Relaxed crystal structures

WSeS (P-3m1), relaxed in HSE06+D3:
{"group": "P-3m1", "cell": {"a": 3.177, "c": 12.232}, "sites": [["W", "2d", "1/3", "2/3", 0.2408], ["Se", "2d", "1/3", "2/3", 0.6203], ["S", "2d", "1/3", "2/3", 0.8843]]}

WS2 (P-6m2), relaxed in HSE06+D3:
{"group": "P-6m2", "cell": {"a": 3.12, "c": 6.534}, "sites": [["W", "1a", 0, 0, 0], ["S", "2h", "1/3", "2/3", 0.2391]]}

W7S30 (P1), relaxed in HSE06+D3:
{"group": "P1", "cell": {"a": 8.261, "b": 8.236, "c": 13.631, "alpha": 90.89, "beta": 87.61, "gamma": 120.01}, "sites": [["W", "1a", 0, 0, 0], ["W", "1a", 0.1429, 0.4286, 0.0003], ["W", "1a", 0.2857, 0.8573, -0.0004], ["W", "1a", 0.4294, 0.2863, -0.0005], ["W", "1a", 0.5716, 0.7155, -0.0009], ["W", "1a", 0.7145, 0.144, -0.0004], ["W", "1a", 0.8579, 0.5728, 0.0001], ["S", "1a", 0.1831, 0.236, 0.1143], ["S", "1a", 0.3255, 0.666, 0.1151], ["S", "1a", 0.4683, 0.0942, 0.1145], ["S", "1a", 0.6111, 0.525, 0.1139], ["S", "1a", 0.7526, 0.9521, 0.1143], ["S", "1a", 0.8958, 0.38, 0.1154], ["S", "1a", 0.0396, 0.8087, 0.1151], ["S", "1a", 0.199, 0.2392, 0.8855], ["S", "1a", 0.3415, 0.6672, 0.8849], ["S", "1a", 0.4851, 0.0966, 0.8843], ["S", "1a", 0.6293, 0.5265, 0.8848], ["S", "1a", 0.7717, 0.9558, 0.8846], ["S", "1a", 0.9135, 0.3843, 0.8855], ["S", "1a", 0.0564, 0.8114, 0.8843], ["S", "1a", 0.4989, 0.3472, 0.3262], ["S", "1a", 0.8705, 0.9223, 0.3411], ["S", "1a", 0.1177, 0.3885, 0.3279], ["S", "1a", 0.2512, 0.8874, 0.3492], ["S", "1a", 0.4519, 0.1255, 0.4123], ["S", "1a", 0.9133, 0.1659, 0.4061], ["S", "1a", 0.3701, 0.4818, 0.3894], ["S", "1a", 0.9997, 0.8125, 0.4186], ["S", "1a", 0.6473, 0.5208, 0.5929], ["S", "1a", 0.0966, 0.5404, 0.5884], ["S", "1a", 0.5481, 0.8645, 0.5796], ["S", "1a", 0.1945, 0.1953, 0.6085], ["S", "1a", 0.6843, 0.7623, 0.6573], ["S", "1a", 1.0578, 0.32, 0.6734], ["S", "1a", 0.2947, 0.7846, 0.6483], ["S", "1a", 0.4455, 0.2991, 0.6728]]}

W3S14 (P3), relaxed in HSE06+D3:
{"group": "P3", "cell": {"a": 9.341, "c": 15.267}, "sites": [["W", "1a", 0, 0, -0.0014], ["W", "1b", "1/3", "2/3", 0], ["W", "1c", "2/3", "1/3", -0.0022], ["W", "3d", 0.3326, -0.0009, -0.0005], ["W", "3d", 0.6662, 0.0003, -0.0017], ["S", "3d", 0.1132, 0.2224, 0.1011], ["S", "3d", 0.4459, 0.2236, 0.1008], ["S", "3d", 0.1104, 0.5554, 0.1025], ["S", "3d", 0.1114, 0.2225, 0.8958], ["S", "3d", 0.4433, 0.2196, 0.8964], ["S", "3d", 0.1123, 0.555, 0.8967], ["S", "3d", 0.2715, 0.0528, 0.2858], ["S", "3d", 0.707, 0.9433, 0.4305], ["S", "3d", 0.4045, 0.2644, 0.3574], ["S", "3d", 0.5964, 0.7404, 0.3505], ["S", "3d", 0.924, 0.3172, 0.5673], ["S", "3d", 0.4219, 0.3532, 0.712], ["S", "3d", 0.0799, 0.5235, 0.6379], ["S", "3d", 0.259, 0.143, 0.6463]]}

W7Se2S28 (P1), relaxed in HSE06+D3:
{"group": "P1", "cell": {"a": 8.266, "b": 8.242, "c": 13.657, "alpha": 90.09, "beta": 87.1, "gamma": 120.05}, "sites": [["W", "1a", 0, 0, 0], ["W", "1a", 0.1428, 0.4285, 0.0003], ["W", "1a", 0.2855, 0.8571, -0.0003], ["W", "1a", 0.4294, 0.2862, -0.0005], ["W", "1a", 0.5715, 0.7154, -0.001], ["W", "1a", 0.7146, 0.1438, -0.0006], ["W", "1a", 0.8577, 0.5728, 0.0002], ["S", "1a", 0.1792, 0.2314, 0.1142], ["S", "1a", 0.3216, 0.6613, 0.1148], ["S", "1a", 0.4644, 0.0894, 0.1142], ["S", "1a", 0.607, 0.5205, 0.1136], ["S", "1a", 0.7486, 0.9473, 0.1141], ["S", "1a", 0.8916, 0.3752, 0.1151], ["S", "1a", 0.0355, 0.804, 0.115], ["S", "1a", 0.2031, 0.244, 0.8857], ["S", "1a", 0.3454, 0.6719, 0.8851], ["S", "1a", 0.4889, 0.1009, 0.8846], ["S", "1a", 0.633, 0.5309, 0.8849], ["S", "1a", 0.7757, 0.9602, 0.8845], ["S", "1a", 0.9175, 0.3892, 0.8858], ["S", "1a", 0.0602, 0.8161, 0.8846], ["S", "1a", 0.5109, 0.339, 0.3227], ["S", "1a", 0.8707, 0.9215, 0.3411], ["S", "1a", 0.1104, 0.3869, 0.3245], ["S", "1a", 0.249, 0.8809, 0.3487], ["S", "1a", 0.4533, 0.1141, 0.4105], ["S", "1a", 0.91, 0.1622, 0.4054], ["Se", "1a", 0.3823, 0.4938, 0.3881], ["S", "1a", 0.9975, 0.8093, 0.419], ["S", "1a", 0.6502, 0.5228, 0.5928], ["S", "1a", 0.0813, 0.5194, 0.5875], ["S", "1a", 0.5317, 0.8523, 0.578], ["Se", "1a", 0.1858, 0.1645, 0.6086], ["S", "1a", 0.6731, 0.7574, 0.6565], ["S", "1a", 0.0396, 0.3001, 0.6755], ["S", "1a", 0.2746, 0.7634, 0.6467], ["S", "1a", 0.4576, 0.2945, 0.6744]]}

W7S30 (P1), relaxed in HSE06+D3:
{"group": "P1", "cell": {"a": 8.256, "b": 8.257, "c": 13.862, "alpha": 80.53, "beta": 90.56, "gamma": 120.17}, "sites": [["W", "1a", 0, 0, 0], ["W", "1a", 0.1423, 0.4289, 0.0001], ["W", "1a", 0.2856, 0.8579, 0.0006], ["W", "1a", 0.428, 0.2859, 0.0004], ["W", "1a", 0.5707, 0.7144, 0.0001], ["W", "1a", 0.7138, 0.1431, -0.0003], ["W", "1a", 0.857, 0.5714, 0.0003], ["S", "1a", 0.171, 0.1974, 0.115], ["S", "1a", 0.3137, 0.6257, 0.1154], ["S", "1a", 0.4575, 0.0554, 0.1154], ["S", "1a", 0.5999, 0.4832, 0.115], ["S", "1a", 0.7435, 0.9122, 0.114], ["S", "1a", 0.8854, 0.3392, 0.1152], ["S", "1a", 0.0287, 0.7681, 0.1152], ["S", "1a", 0.2092, 0.28, 0.8852], ["S", "1a", 0.3511, 0.7093, 0.8857], ["S", "1a", 0.4941, 0.1372, 0.885], ["S", "1a", 0.6375, 0.5646, 0.8861], ["S", "1a", 0.7809, 0.9933, 0.8852], ["S", "1a", 0.9233, 0.4223, 0.8848], ["S", "1a", 0.067, 0.8511, 0.8853], ["S", "1a", 0.7602, 0.4084, 0.3437], ["S", "1a", 0.9443, 0.8729, 0.3231], ["S", "1a", 0.3327, 0.3572, 0.3481], ["S", "1a", 0.337, 0.5604, 0.4158], ["S", "1a", 0.5174, -0.1794, 0.3325], ["S", "1a", -0.228, -0.0613, 0.3904], ["S", "1a", 0.4991, 0.2656, 0.4177], ["S", "1a", -0.0662, 0.6384, 0.4055], ["S", "1a", 0.6712, 0.1235, 0.6539], ["S", "1a", 1.0778, 0.9473, 0.5866], ["S", "1a", 0.0898, 0.1563, 0.6523], ["S", "1a", 0.4735, 0.6546, 0.6782], ["S", "1a", 0.4897, 0.8918, 0.5953], ["S", "1a", -0.069, 0.2552, 0.5798], ["S", "1a", 0.638, 0.5794, 0.611], ["S", "1a", -0.1091, 0.6901, 0.6704]]}
